Relaxed point defects in MgCa2O3 (P-3m1)

Each is one defect in a periodic cell, named by the atoms that it adds and removes. Nearby atoms may have rearranged, and its site needn't be the most stable one. Unless it was free, the lattice is the bulk crystal's, which may come from another functional.

O in place of one Mg atom (Ca18Mg8O28, charge -4), loosely relaxed in r2SCAN:
54
Lattice="-9.771 0 0 -4.8855 -8.4619 0 -4.8855 2.8206 7.9991" pbc="T T T"
O -12.56 -7.249 1.115
O -6.989 -7.25 1.114
O -4.889 -4.643 1.127
O -9.774 -2.427 1.113
O -6.464 -1.911 1.128
O -3.31 -1.911 1.129
O -9.774 -7.524 1.153
O -11.405 -4.702 1.152
O -8.142 -4.702 1.153
O -9.774 -0.002 1.358
Ca -14.66 -6.674 2.336
Ca -11.322 -0.894 2.339
Ca -8.226 -0.895 2.337
Ca -13.007 -3.779 2.556
Ca -6.54 -3.776 2.557
Ca -4.889 -0.911 2.556
Ca -11.337 -6.545 2.662
Ca -8.208 -6.547 2.662
Ca -9.774 -3.835 2.659
O -4.887 -2.82 3.928
O -13.005 -5.618 3.996
O -6.542 -5.616 3.996
O -11.412 -2.855 3.992
O -8.137 -2.857 3.994
O -6.482 0.008 3.995
O -3.294 0.005 3.996
O -9.777 -0.001 4.076
O -9.773 -5.639 4.159
Ca -14.658 -4.718 5.331
Ca -13.014 -1.876 5.332
Ca -9.775 -1.855 5.339
Ca -6.531 -1.874 5.331
Ca -11.377 0.926 5.342
Ca -8.171 0.925 5.337
Ca -11.361 -4.724 5.58
Ca -8.179 -4.724 5.576
Ca -4.885 0.984 5.574
O -16.22 -3.723 6.722
O -13.097 -3.724 6.721
O -14.659 -1.015 6.72
O -9.772 -3.545 6.761
O -11.424 -0.953 6.798
O -8.124 -0.953 6.797
O -12.842 1.771 6.762
O -6.705 1.77 6.761
O -9.773 1.904 6.798
Mg -16.265 -5.601 7.986
Mg -13.055 -5.605 7.987
Mg -17.872 -2.822 7.985
Mg -14.657 -2.82 7.965
Mg -11.448 -2.819 7.986
Mg -16.267 -0.038 7.987
Mg -13.052 -0.041 7.988
Mg -9.773 -0.001 7.969

O in place of one Mg atom (Ca18Mg8O28, charge -1, atomic moments summing to 0.9 μB), loosely relaxed in r2SCAN:
54
Lattice="-9.771 0 0 -4.8855 -8.4619 0 -4.8855 2.8206 7.9991" pbc="T T T"
Mg -11.422 -8.439 0.024
Mg -13.034 -5.657 0.02
Mg -9.776 -5.636 0.015
Mg -6.524 -5.638 0.01
Mg -8.15 -2.832 0.014
Mg -8.242 -8.36 0.082
Mg -11.359 -2.943 0.073
O -9.791 -7.505 1.181
O -12.871 -7.424 1.226
O -6.725 -7.41 1.24
O -11.402 -4.713 1.181
O -8.149 -4.701 1.17
O -4.881 -4.67 1.183
O -9.783 -2.11 1.242
O -6.493 -1.88 1.181
O -3.276 -1.88 1.184
Ca -14.673 -6.616 2.44
Ca -11.361 -0.91 2.438
Ca -8.191 -0.924 2.438
Ca -11.386 -6.564 2.632
Ca -13.029 -3.761 2.605
Ca -6.531 -3.762 2.606
Ca -4.894 -0.929 2.605
Ca -8.178 -6.54 2.653
Ca -9.759 -3.801 2.654
O -9.747 0.023 3.912
O -13.025 -5.624 4.028
O -6.522 -5.625 4.018
O -14.654 -2.81 4.006
O -11.407 -2.803 4.005
O -8.139 -2.824 4.018
O -13.021 -0.009 4.005
O -6.505 0.003 4.025
O -9.793 -5.649 4.078
Ca -8.173 0.93 5.329
Ca -14.676 -4.701 5.402
Ca -11.382 -4.636 5.445
Ca -13.012 -1.871 5.414
Ca -6.534 -1.887 5.404
Ca -9.761 -1.809 5.354
Ca -11.34 0.927 5.352
Ca -4.828 0.928 5.437
Ca -8.219 -4.733 5.557
O -16.288 -3.757 6.837
O -13.048 -3.763 6.832
O -9.782 -3.499 6.784
O -14.666 -0.953 6.827
O -11.39 -0.921 6.822
O -8.111 -0.884 6.829
O -12.826 1.75 6.787
O -9.718 1.894 6.827
O -6.627 1.782 6.896
O -10.279 -5.926 7.07
Mg -9.757 0.016 7.992

O in place of one Mg atom (Ca18Mg8O28, charge -3, atomic moments summing to 0.9 μB), loosely relaxed in r2SCAN:
54
Lattice="-9.771 0 0 -4.8855 -8.4619 0 -4.8855 2.8206 7.9991" pbc="T T T"
Mg -8.198 -2.791 -0.001
O -9.476 -0.198 1.024
O -11.403 -4.702 1.149
O -4.897 -4.663 1.143
O -3.3 -1.893 1.143
O -9.783 -7.517 1.165
O -6.863 -7.32 1.165
O -12.683 -7.215 1.171
O -8.157 -4.696 1.163
O -9.873 -2.341 1.168
O -6.502 -1.89 1.151
Ca -14.648 -6.733 2.274
Ca -11.273 -0.879 2.284
Ca -8.128 -0.947 2.507
Ca -13.008 -3.778 2.572
Ca -6.522 -3.793 2.568
Ca -4.866 -0.921 2.569
Ca -8.199 -6.55 2.657
Ca -11.34 -6.537 2.67
Ca -9.78 -3.838 2.672
O -9.772 -0.001 3.941
O -13.023 -5.624 3.993
O -6.526 -5.626 3.978
O -11.413 -2.835 3.993
O -8.134 -2.843 3.997
O -4.891 -2.82 3.954
O -6.491 0.002 3.997
O -3.277 -0.001 3.977
O -9.777 -5.639 4.146
Ca -9.788 -1.839 5.34
Ca -11.369 0.923 5.316
Ca -8.188 0.935 5.337
Ca -14.665 -4.723 5.351
Ca -13.017 -1.865 5.351
Ca -6.519 -1.878 5.365
Ca -11.371 -4.72 5.577
Ca -8.183 -4.723 5.566
Ca -4.89 0.985 5.567
O -12.835 1.767 6.727
O -16.251 -3.73 6.756
O -13.087 -3.728 6.772
O -9.779 -3.533 6.759
O -14.666 -0.988 6.755
O -11.412 -0.936 6.803
O -8.142 -0.94 6.803
O -6.719 1.773 6.76
O -9.782 1.885 6.803
Mg -16.338 -5.607 7.997
Mg -13.068 -5.606 7.98
Mg -14.676 -2.808 7.99
Mg -11.452 -2.804 7.981
Mg -8.127 -2.779 7.979
Mg -9.803 0.017 7.97
Mg -6.553 -0.031 7.978

O in place of one Mg atom (Ca18Mg8O28, charge +1, atomic moments summing to 0.9 μB), loosely relaxed in r2SCAN:
54
Lattice="-9.771 0 0 -4.8855 -8.4619 0 -4.8855 2.8206 7.9991" pbc="T T T"
Mg -13.015 -5.686 0.013
Mg -9.763 -5.658 0.002
O -0.838 -0.015 0.007
Mg -11.387 -3.006 0.061
O -6.57 -7.688 0.891
O -4.888 -4.707 1.144
O -6.512 -1.87 1.145
O -9.739 -7.514 1.188
O -12.893 -7.432 1.24
O -8.097 -4.761 1.153
O -11.383 -4.716 1.186
O -9.794 -2.111 1.21
O -3.277 -1.884 1.157
Ca -14.588 -6.579 2.516
Ca -8.162 -0.92 2.472
Ca -11.357 -6.575 2.618
Ca -8.167 -6.564 2.644
Ca -13.039 -3.77 2.588
Ca -9.729 -3.835 2.643
Ca -6.515 -3.754 2.576
Ca -11.392 -1.02 2.553
Ca -4.907 -0.945 2.6
O -6.497 -5.659 3.934
O -9.754 0.021 3.898
O -13.01 -5.636 4.021
O -11.391 -2.82 3.987
O -8.129 -2.822 3.984
O -4.879 -2.818 3.989
O -6.496 0.018 4.04
O -3.235 -0.004 3.957
O -9.752 -5.659 4.078
Ca -9.725 -1.811 5.334
Ca -8.164 0.924 5.328
Ca -14.681 -4.693 5.375
Ca -11.383 -4.62 5.431
Ca -13.037 -1.873 5.392
Ca -6.519 -1.882 5.398
Ca -11.358 0.939 5.357
Ca -8.168 -4.716 5.516
Ca -4.818 0.939 5.458
O -12.892 1.782 6.743
O -16.281 -3.763 6.828
O -13.052 -3.761 6.817
O -9.796 -3.523 6.762
O -14.661 -0.934 6.833
O -11.381 -0.92 6.789
O -8.101 -0.876 6.825
O -9.738 1.874 6.791
O -6.561 2.039 7.093
Mg -11.371 -2.632 7.912
Mg -16.412 -5.638 7.985
Mg -13.321 -5.634 7.985
Mg -13.002 0.034 7.959
Mg -9.761 0.023 7.98

Ca in place of one O atom (Ca19Mg9O26, charge +2), loosely relaxed in r2SCAN:
54
Lattice="-9.771 0 0 -4.8855 -8.4619 0 -4.8855 2.8206 7.9991" pbc="T T T"
Ca -4.884 -0.934 0.319
O -11.41 -4.71 1.12
O -8.133 -4.707 1.122
O -9.773 -1.87 1.12
O -13.107 -7.481 1.161
O -6.432 -7.477 1.162
O -9.76 -7.45 1.157
O -4.887 -4.797 1.161
O -6.569 -1.919 1.152
O -3.203 -1.921 1.162
Ca -9.773 -3.762 2.5
Ca -14.656 -6.585 2.619
Ca -11.404 -6.575 2.558
Ca -8.135 -6.572 2.561
Ca -13.022 -3.776 2.559
Ca -6.521 -3.773 2.559
Ca -11.388 -0.943 2.559
Ca -8.154 -0.945 2.559
Ca -4.882 -0.946 2.887
O -9.772 -5.65 3.933
O -11.406 -2.82 3.932
O -8.137 -2.82 3.934
O -13.016 -5.637 3.975
O -6.524 -5.636 3.975
O -14.657 -2.832 4.007
O -13.022 0.002 4.007
O -9.772 -0.016 3.974
O -6.521 0 4
Ca -11.362 -4.681 5.28
Ca -8.182 -4.682 5.28
Ca -9.772 -1.925 5.283
Ca -14.658 -4.668 5.351
Ca -13.007 -1.894 5.419
Ca -6.537 -1.896 5.423
Ca -11.431 0.92 5.35
Ca -8.11 0.919 5.357
Ca -4.888 0.963 5.422
O -9.77 -3.765 6.788
O -16.346 -3.739 6.799
O -12.967 -3.732 6.801
O -11.394 -1.01 6.802
O -8.15 -1.005 6.802
O -14.658 -0.943 6.811
O -13.085 1.911 6.797
O -6.464 1.916 6.802
Mg -16.819 -5.344 7.825
Mg -12.5 -5.33 7.83
Mg -9.775 -0.605 7.835
Mg -9.773 -5.643 7.976
Mg -14.654 -2.784 7.991
Mg -11.396 -2.821 7.975
Mg -8.146 -2.825 7.975
Mg -16.257 -0.022 7.99
Mg -13.063 -0.023 7.988

Ca in place of one O atom (Ca19Mg9O26, charge +4), loosely relaxed in r2SCAN:
54
Lattice="-9.771 0 0 -4.8855 -8.4619 0 -4.8855 2.8206 7.9991" pbc="T T T"
Mg -14.656 -8.436 0.047
Mg -11.942 -8.152 0.01
Mg -7.599 -8.147 0.012
Mg -13.051 -5.654 0.047
Mg -6.491 -5.654 0.045
Mg -4.89 -3.443 0.014
O -9.764 -7.629 1.047
O -6.413 -1.83 1.042
O -3.346 -1.827 1.047
O -11.417 -4.713 1.127
O -8.124 -4.712 1.129
O -9.769 -1.859 1.128
O -13.13 -7.464 1.256
O -6.408 -7.462 1.256
O -4.885 -4.82 1.255
Ca -9.77 -3.761 2.538
Ca -11.388 -6.557 2.583
Ca -8.154 -6.557 2.584
Ca -13 -3.763 2.583
Ca -6.542 -3.762 2.583
Ca -11.384 -0.962 2.584
Ca -8.158 -0.963 2.584
Ca -14.656 -6.582 2.691
Ca -4.885 -0.939 2.725
O -9.77 -5.659 3.967
O -11.414 -2.812 3.967
O -8.126 -2.811 3.968
O -4.885 -2.811 3.994
O -6.506 -0.005 3.996
O -3.264 -0.005 3.995
O -16.278 -5.644 4.065
O -13.032 -5.645 4.064
O -9.769 0.005 4.064
Ca -11.369 -4.685 5.348
Ca -8.17 -4.685 5.348
Ca -14.655 -4.559 5.278
Ca -9.77 -1.914 5.35
Ca -11.52 0.869 5.279
Ca -8.02 0.87 5.28
Ca -13.012 -1.89 5.439
Ca -6.529 -1.89 5.442
Ca -4.885 0.959 5.44
O -16.286 -3.824 6.841
O -13.023 -3.821 6.84
O -14.656 -0.939 6.833
O -11.347 -0.916 6.84
O -8.199 -0.91 6.841
O -12.976 1.913 6.84
O -6.566 1.914 6.84
O -9.769 -3.762 6.869
Ca -9.765 1.885 7.852
Mg -14.655 -2.799 7.99
Mg -16.266 -0.01 7.992
Mg -13.048 -0.013 7.991

Ca in place of one O atom (Ca19Mg9O26, charge -4), loosely relaxed in r2SCAN:
54
Lattice="-9.771 0 0 -4.8855 -8.4619 0 -4.8855 2.8206 7.9991" pbc="T T T"
Mg -9.777 -5.613 0.029
Mg -11.356 -2.844 0.021
Mg -8.176 -2.83 0.028
Ca -4.9 -0.951 0.267
O -13.119 -7.467 1.119
O -6.43 -7.471 1.121
O -4.885 -4.799 1.121
O -9.803 -7.413 1.215
O -11.388 -4.694 1.178
O -8.155 -4.695 1.182
O -9.773 -1.891 1.177
O -6.638 -1.902 1.209
O -3.147 -1.936 1.18
Ca -11.412 -6.585 2.612
Ca -8.136 -6.589 2.596
Ca -13.034 -3.757 2.592
Ca -9.769 -3.761 2.586
Ca -6.503 -3.759 2.591
Ca -11.402 -0.933 2.594
Ca -8.147 -0.925 2.611
Ca -14.656 -6.581 2.661
Ca -4.893 -0.926 2.847
O -13.02 -5.627 3.928
O -6.522 -5.634 3.942
O -9.777 -0.012 3.924
O -9.768 -5.648 3.963
O -14.646 -2.858 4.012
O -11.409 -2.814 3.951
O -8.133 -2.817 3.958
O -12.986 0.012 4.011
O -6.543 0.016 3.996
Ca -11.401 -4.709 5.298
Ca -8.148 -4.697 5.299
Ca -9.764 -1.873 5.294
Ca -14.655 -4.716 5.447
Ca -13.038 -1.873 5.394
Ca -6.501 -1.875 5.383
Ca -11.387 0.943 5.446
Ca -4.884 0.93 5.383
Ca -8.132 0.932 5.451
O -9.774 -3.757 6.793
O -16.376 -3.612 6.86
O -12.959 -3.602 6.881
O -11.511 -1.078 6.888
O -8.013 -1.098 6.883
O -14.644 -0.948 6.902
O -13.202 1.885 6.862
O -6.319 1.854 6.88
Mg -12.493 -5.356 7.739
Mg -9.746 -0.619 7.729
Mg -16.808 -5.337 7.751
Mg -17.876 -2.81 7.995
Mg -11.432 -2.805 7.993
Mg -14.65 2.783 7.995

Ca in place of one O atom (Ca19Mg9O26, charge +3, atomic moments summing to 0.3 μB), loosely relaxed in r2SCAN:
54
Lattice="-9.771 0 0 -4.8855 -8.4619 0 -4.8855 2.8206 7.9991" pbc="T T T"
Mg -4.89 -8.455 0.002
Mg -6.503 -5.646 0.001
Mg -3.267 -5.648 0.002
Ca -4.89 -0.935 0.055
O -9.76 -7.527 1.102
O -11.416 -4.714 1.114
O -8.127 -4.711 1.116
O -9.773 -1.865 1.114
O -6.507 -1.881 1.098
O -3.271 -1.883 1.098
O -13.128 -7.468 1.208
O -6.413 -7.467 1.208
O -4.885 -4.819 1.207
Ca -9.772 -3.763 2.506
Ca -11.395 -6.572 2.564
Ca -8.145 -6.569 2.566
Ca -13.014 -3.767 2.565
Ca -6.528 -3.765 2.564
Ca -11.392 -0.954 2.564
Ca -8.153 -0.953 2.566
Ca -14.656 -6.584 2.654
Ca -4.885 -0.944 2.779
O -9.771 -5.654 3.94
O -11.408 -2.818 3.939
O -8.134 -2.818 3.94
O -13.012 -5.635 3.998
O -6.528 -5.635 3.999
O -4.885 -2.816 3.99
O -9.773 -0.02 3.997
O -6.508 -0.007 3.988
O -3.264 -0.006 3.989
Ca -11.361 -4.681 5.3
Ca -8.183 -4.681 5.298
Ca -14.656 -4.624 5.299
Ca -9.771 -1.927 5.301
Ca -11.469 0.897 5.299
Ca -8.073 0.897 5.302
Ca -13.008 -1.893 5.417
Ca -6.534 -1.896 5.419
Ca -4.887 0.961 5.419
O -16.318 -3.788 6.814
O -12.993 -3.781 6.814
O -9.769 -3.765 6.817
O -11.363 -0.962 6.816
O -8.177 -0.962 6.814
O -14.657 -0.943 6.805
O -13.028 1.915 6.812
O -6.519 1.919 6.815
Mg -16.849 -5.325 7.915
Mg -12.476 -5.319 7.921
Mg -9.769 -0.638 7.924
Mg -14.654 -2.786 7.979
Mg -16.254 -0.022 7.978
Mg -13.061 -0.023 7.978

Ca in place of one O atom (Ca19Mg9O26, charge +1, atomic moments summing to 0.4 μB), relaxed in r2SCAN:
54
Lattice="-9.771 0 0 -4.8855 -8.4619 0 -4.8855 2.8206 7.9991" pbc="T T T"
Mg -9.773 -5.6 0
Mg -8.181 -2.843 0
Ca -4.984 -0.885 0.285
O -13.098 -7.485 1.135
O -6.437 -7.497 1.142
O -4.871 -4.784 1.142
O -11.408 -4.688 1.141
O -8.136 -4.708 1.132
O -9.789 -1.883 1.141
O -9.732 -7.412 1.186
O -6.591 -1.974 1.186
O -3.236 -1.897 1.174
Ca -11.404 -6.58 2.547
Ca -9.769 -3.764 2.515
Ca -8.148 -0.942 2.546
Ca -14.646 -6.59 2.607
Ca -8.117 -6.577 2.566
Ca -13.023 -3.777 2.577
Ca -6.508 -3.789 2.567
Ca -11.386 -0.941 2.576
Ca -4.854 -0.96 2.857
O -9.769 -5.651 3.933
O -11.399 -2.823 3.946
O -8.135 -2.82 3.933
O -13.015 -5.645 3.963
O -6.516 -5.644 3.955
O -14.645 -2.843 4.017
O -13.004 -0.003 4.018
O -9.764 -0.013 3.962
O -6.509 -0.005 3.97
Ca -11.372 -4.696 5.292
Ca -8.17 -4.688 5.261
Ca -9.764 -1.909 5.293
Ca -14.674 -4.707 5.414
Ca -13 -1.899 5.424
Ca -6.521 -1.888 5.401
Ca -8.095 0.909 5.37
Ca -4.884 0.947 5.4
Ca -11.404 0.955 5.415
O -9.762 -3.769 6.775
O -12.952 -3.736 6.814
O -16.375 -3.63 6.811
O -11.385 -1.021 6.814
O -8.116 -1.021 6.802
O -14.646 -0.948 6.817
O -13.187 1.887 6.811
O -6.432 1.893 6.801
Mg -16.876 -5.303 7.708
Mg -12.529 -5.396 7.824
Mg -9.736 -0.557 7.827
Mg -11.393 -2.826 7.968
Mg -8.136 -2.793 7.968
Mg -16.263 -0.016 7.99
Mg -4.908 2.795 7.968

Ca in place of one O atom (Ca19Mg9O26, charge -1, atomic moments summing to 0.6 μB), relaxed in r2SCAN:
54
Lattice="-9.771 0 0 -4.8855 -8.4619 0 -4.8855 2.8206 7.9991" pbc="T T T"
Mg -11.381 -8.427 0.001
Mg -8.15 -8.43 0.004
Mg -9.771 0.005 0.013
O -12.992 -7.501 1.1
O -6.55 -7.498 1.103
O -4.884 -4.684 1.127
O -9.769 -1.925 1.095
O -6.496 -1.888 1.134
O -3.271 -1.889 1.131
O -9.771 -7.507 1.171
O -11.38 -4.708 1.168
O -8.155 -4.705 1.167
Ca -14.641 -6.491 2.518
Ca -11.459 -1.002 2.5
Ca -8.08 -0.986 2.486
Ca -11.418 -6.592 2.599
Ca -8.125 -6.588 2.592
Ca -13.027 -3.767 2.569
Ca -6.511 -3.765 2.568
Ca -9.766 -3.736 2.604
Ca -4.883 -0.939 2.566
O -12.992 -5.596 3.994
O -9.767 -5.647 4.014
O -6.54 -5.61 3.988
O -11.427 -2.869 3.991
O -8.107 -2.854 3.999
O -4.882 -2.817 3.971
Ca -9.767 -0.001 3.993
O -6.491 -0.008 3.998
O -3.272 0.004 3.988
Ca -14.652 -4.729 5.382
Ca -11.393 -4.699 5.418
Ca -8.138 -4.701 5.418
Ca -13.002 -1.874 5.388
Ca -6.523 -1.877 5.396
Ca -4.879 0.939 5.418
Ca -9.778 -1.974 5.467
Ca -11.454 0.984 5.5
Ca -8.074 1 5.486
O -16.265 -3.761 6.819
O -13.039 -3.758 6.819
O -14.648 -0.955 6.815
O -9.765 -3.781 6.859
O -11.427 -0.964 6.886
O -8.099 -0.967 6.883
O -13.038 1.885 6.853
O -9.765 1.922 6.891
O -6.492 1.886 6.856
Mg -17.886 -2.822 7.991
Mg -14.653 -2.822 7.992
Mg -11.418 -2.823 7.993
Mg -16.269 -0.035 7.983
Mg -13.038 -0.038 7.986
Mg -9.763 -0.008 7.972

Mg in place of one O atom (Ca18Mg10O26, charge +2), loosely relaxed in r2SCAN:
54
Lattice="-9.771 0 0 -4.8855 -8.4619 0 -4.8855 2.8206 7.9991" pbc="T T T"
Mg -4.889 -0.942 0.193
O -9.758 -7.625 1.112
O -11.41 -4.711 1.127
O -8.132 -4.709 1.13
O -9.772 -1.871 1.127
O -6.425 -1.838 1.112
O -3.345 -1.836 1.109
O -13.093 -7.487 1.163
O -6.444 -7.484 1.161
O -4.884 -4.782 1.161
Ca -9.774 -3.763 2.514
Ca -14.654 -6.584 2.618
Ca -11.403 -6.585 2.562
Ca -8.138 -6.583 2.564
Ca -13.03 -3.77 2.564
Ca -6.512 -3.767 2.563
Ca -11.398 -0.937 2.562
Ca -8.145 -0.937 2.563
Ca -4.887 -0.94 2.814
O -9.771 -5.656 3.927
O -11.412 -2.815 3.926
O -8.132 -2.817 3.926
O -13.022 -5.641 3.989
O -6.518 -5.641 3.989
O -14.655 -2.843 4.014
O -13.009 0.007 4.016
O -9.773 -0.008 3.989
O -6.532 0.007 4.016
Ca -11.371 -4.685 5.299
Ca -8.174 -4.686 5.297
Ca -9.772 -1.918 5.298
Ca -14.656 -4.687 5.382
Ca -13.011 -1.894 5.41
Ca -6.532 -1.895 5.412
Ca -11.414 0.932 5.384
Ca -8.129 0.932 5.387
Ca -4.887 0.96 5.412
O -9.77 -3.764 6.787
O -16.338 -3.746 6.808
O -12.971 -3.742 6.812
O -11.389 -1.001 6.811
O -8.154 -1 6.809
O -14.657 -0.942 6.811
O -13.073 1.912 6.808
O -6.472 1.918 6.81
Mg -16.743 -5.383 7.876
Mg -12.581 -5.38 7.889
Mg -9.772 -0.523 7.884
Mg -9.773 -5.632 7.97
Mg -14.651 -2.8 7.97
Mg -11.388 -2.828 7.969
Mg -8.15 -2.83 7.969
Mg -13.049 -0.016 7.969
Mg -6.5 -0.011 7.968

Mg in place of one O atom (Ca18Mg10O26, charge +4), loosely relaxed in r2SCAN:
54
Lattice="-9.771 0 0 -4.8855 -8.4619 0 -4.8855 2.8206 7.9991" pbc="T T T"
Mg -4.868 -0.944 0.452
O -9.762 -7.629 0.994
O -6.41 -1.837 0.981
O -3.334 -1.832 1.014
O -11.423 -4.72 1.102
O -8.122 -4.716 1.102
O -9.768 -1.857 1.1
O -13.106 -7.478 1.195
O -6.429 -7.474 1.197
O -4.887 -4.799 1.197
Ca -9.773 -3.763 2.496
Ca -14.654 -6.585 2.645
Ca -11.408 -6.566 2.561
Ca -8.136 -6.562 2.564
Ca -13.015 -3.782 2.56
Ca -6.531 -3.783 2.563
Ca -11.374 -0.945 2.561
Ca -8.166 -0.944 2.56
Ca -4.888 -0.94 2.937
O -9.773 -5.665 3.914
O -11.421 -2.812 3.916
O -8.124 -2.81 3.915
O -16.276 -5.648 4.026
O -13.035 -5.647 4.026
O -14.66 -2.842 3.999
O -13.011 0.007 4.001
O -9.769 0.007 4.028
O -6.534 0.006 4.004
Ca -11.36 -4.683 5.294
Ca -8.182 -4.682 5.294
Ca -14.656 -4.607 5.31
Ca -9.771 -1.929 5.293
Ca -11.483 0.89 5.31
Ca -8.061 0.893 5.311
Ca -12.995 -1.905 5.431
Ca -6.555 -1.908 5.437
Ca -4.885 0.984 5.433
O -16.311 -3.802 6.8
O -13.001 -3.792 6.798
O -9.772 -3.763 6.81
O -11.364 -0.954 6.795
O -14.662 -0.941 6.786
O -8.193 -0.939 6.801
O -13.011 1.916 6.799
O -6.535 1.918 6.801
Mg -16.785 -5.359 7.925
Mg -12.518 -5.34 7.921
Mg -14.657 -2.783 7.947
Mg -9.788 -0.59 7.923
Mg -13.067 -0.025 7.944
Mg -9.767 -5.608 7.995
Mg -11.372 -2.838 7.994
Mg -8.174 -2.84 7.995
Mg -16.258 -0.021 7.953

Mg in place of one O atom (Ca18Mg10O26, charge -2), loosely relaxed in r2SCAN:
54
Lattice="-9.771 0 0 -4.8855 -8.4619 0 -4.8855 2.8206 7.9991" pbc="T T T"
Mg -11.336 -8.35 0.002
Mg -12.904 -5.637 0.008
Mg -9.759 -5.648 0.005
Mg -11.341 -2.931 0.009
Mg -8.206 -2.931 0.005
Mg -9.79 0.013 0.051
O -6.637 -7.448 1.03
O -12.893 -7.434 1.101
O -4.87 -4.619 1.061
O -9.78 -2.041 1.102
O -6.441 -1.924 1.056
O -3.32 -1.938 1.057
O -9.761 -7.486 1.183
O -11.369 -4.718 1.184
O -8.168 -4.727 1.184
Ca -14.648 -6.427 2.396
Ca -11.538 -1.025 2.39
Ca -7.981 -1.032 2.376
Ca -11.386 -6.598 2.646
Ca -13.018 -3.768 2.558
Ca -9.749 -3.767 2.643
Ca -6.501 -3.77 2.557
Ca -4.872 -0.947 2.555
Ca -8.054 -6.634 2.66
O -4.862 -2.835 3.927
O -13.011 -5.647 4.009
O -6.528 -5.543 4.027
O -8.099 -2.892 3.983
O -11.38 -2.825 4.003
O -6.422 -0.004 3.987
O -3.36 -0.034 4.023
Mg -9.846 0.05 3.954
O -9.76 -5.646 4.062
Ca -6.506 -1.883 5.321
Ca -14.652 -4.714 5.36
Ca -11.393 -4.701 5.437
Ca -8.145 -4.688 5.438
Ca -13.013 -1.874 5.357
Ca -4.896 0.937 5.438
Ca -9.725 -1.998 5.608
Ca -11.573 1.041 5.643
Ca -8.008 0.961 5.613
O -16.247 -3.737 6.815
O -13.063 -3.739 6.795
O -14.657 -0.984 6.816
O -9.786 -3.819 6.889
O -11.519 -0.999 6.898
O -8.014 -1.015 6.872
O -13.123 1.937 6.938
O -6.467 1.929 6.89
O -9.778 2.014 6.899
Mg -13.078 -5.547 7.982
Mg -11.503 -2.821 7.983
Mg -9.788 0.01 7.964

Mg in place of one O atom (Ca18Mg10O26, charge +3, atomic moments summing to 0.3 μB), loosely relaxed in r2SCAN:
54
Lattice="-9.771 0 0 -4.8855 -8.4619 0 -4.8855 2.8206 7.9991" pbc="T T T"
Mg -4.888 -0.941 0.28
O -3.359 -1.829 1.046
O -9.762 -7.638 1.051
O -11.417 -4.715 1.115
O -8.126 -4.714 1.116
O -9.772 -1.863 1.114
O -6.415 -1.828 1.051
O -13.102 -7.482 1.183
O -6.438 -7.48 1.183
O -4.885 -4.789 1.181
Ca -9.772 -3.763 2.504
Ca -14.657 -6.583 2.632
Ca -11.402 -6.575 2.563
Ca -8.141 -6.572 2.563
Ca -13.02 -3.773 2.563
Ca -6.523 -3.77 2.561
Ca -11.39 -0.945 2.561
Ca -8.153 -0.946 2.562
Ca -4.887 -0.941 2.861
O -9.772 -5.66 3.92
O -11.415 -2.813 3.919
O -8.127 -2.814 3.921
O -16.286 -5.642 4.008
O -13.026 -5.643 4.007
O -14.656 -2.847 4.007
O -13.006 0.008 4.009
O -9.772 -0.006 4.008
O -6.536 0.009 4.01
Ca -11.36 -4.68 5.3
Ca -8.184 -4.681 5.298
Ca -9.771 -1.93 5.3
Ca -14.656 -4.655 5.353
Ca -13.002 -1.899 5.418
Ca -6.54 -1.9 5.419
Ca -11.441 0.916 5.353
Ca -8.101 0.915 5.357
Ca -4.886 0.97 5.419
O -16.326 -3.774 6.807
O -12.986 -3.771 6.809
O -9.77 -3.764 6.803
O -11.371 -0.973 6.807
O -8.17 -0.975 6.805
O -14.656 -0.942 6.799
O -13.041 1.916 6.807
O -6.503 1.919 6.808
Mg -16.769 -5.368 7.907
Mg -12.552 -5.365 7.913
Mg -9.77 -0.555 7.91
Mg -9.774 -5.622 7.982
Mg -14.654 -2.791 7.958
Mg -11.381 -2.833 7.979
Mg -8.16 -2.833 7.981
Mg -16.259 -0.019 7.959
Mg -13.056 -0.02 7.959

Mg in place of one O atom (Ca18Mg10O26, charge -1, atomic moments summing to 0.4 μB), loosely relaxed in r2SCAN:
54
Lattice="-9.771 0 0 -4.8855 -8.4619 0 -4.8855 2.8206 7.9991" pbc="T T T"
Mg -4.896 -8.455 0.015
Mg -12.907 -5.638 0.007
Mg -11.342 -2.925 0.008
Mg -8.208 -2.938 -0.001
O -12.911 -7.455 1.091
O -6.609 -7.466 1.093
O -4.854 -4.638 1.091
O -9.769 -2.011 1.094
O -6.421 -1.932 1.07
O -3.294 -1.937 1.091
O -9.758 -7.49 1.181
O -11.365 -4.72 1.181
O -8.163 -4.726 1.182
Ca -7.975 -1.037 2.34
Ca -14.669 -6.445 2.378
Ca -11.523 -0.994 2.381
Ca -11.4 -6.597 2.634
Ca -13.012 -3.769 2.562
Ca -9.758 -3.754 2.633
Ca -6.499 -3.777 2.56
Ca -4.863 -0.943 2.56
Ca -8.117 -6.596 2.656
O -4.867 -2.831 3.934
O -13.03 -5.653 3.994
O -6.547 -5.574 4.016
O -8.102 -2.881 3.977
O -11.389 -2.813 3.994
Mg -9.783 0.011 3.991
O -6.439 -0.005 3.978
O -3.332 -0.003 4.016
O -9.778 -5.637 4.055
Ca -6.516 -1.878 5.338
Ca -14.66 -4.717 5.359
Ca -11.407 -4.696 5.427
Ca -8.149 -4.687 5.431
Ca -13.014 -1.867 5.358
Ca -4.9 0.939 5.431
Ca -9.741 -2.014 5.607
Ca -8.009 0.981 5.605
Ca -11.563 1.036 5.672
O -16.254 -3.741 6.81
O -13.055 -3.745 6.807
O -14.659 -0.975 6.812
O -9.797 -3.821 6.894
O -11.505 -1.003 6.901
O -8.034 -1.002 6.886
O -13.124 1.936 6.921
O -6.474 1.934 6.895
O -9.768 2.002 6.899
Mg -16.215 -5.525 7.998
Mg -13.074 -5.546 7.982
Mg -14.648 -2.825 7.996
Mg -11.506 -2.826 7.982
Mg -9.76 -0.004 7.977
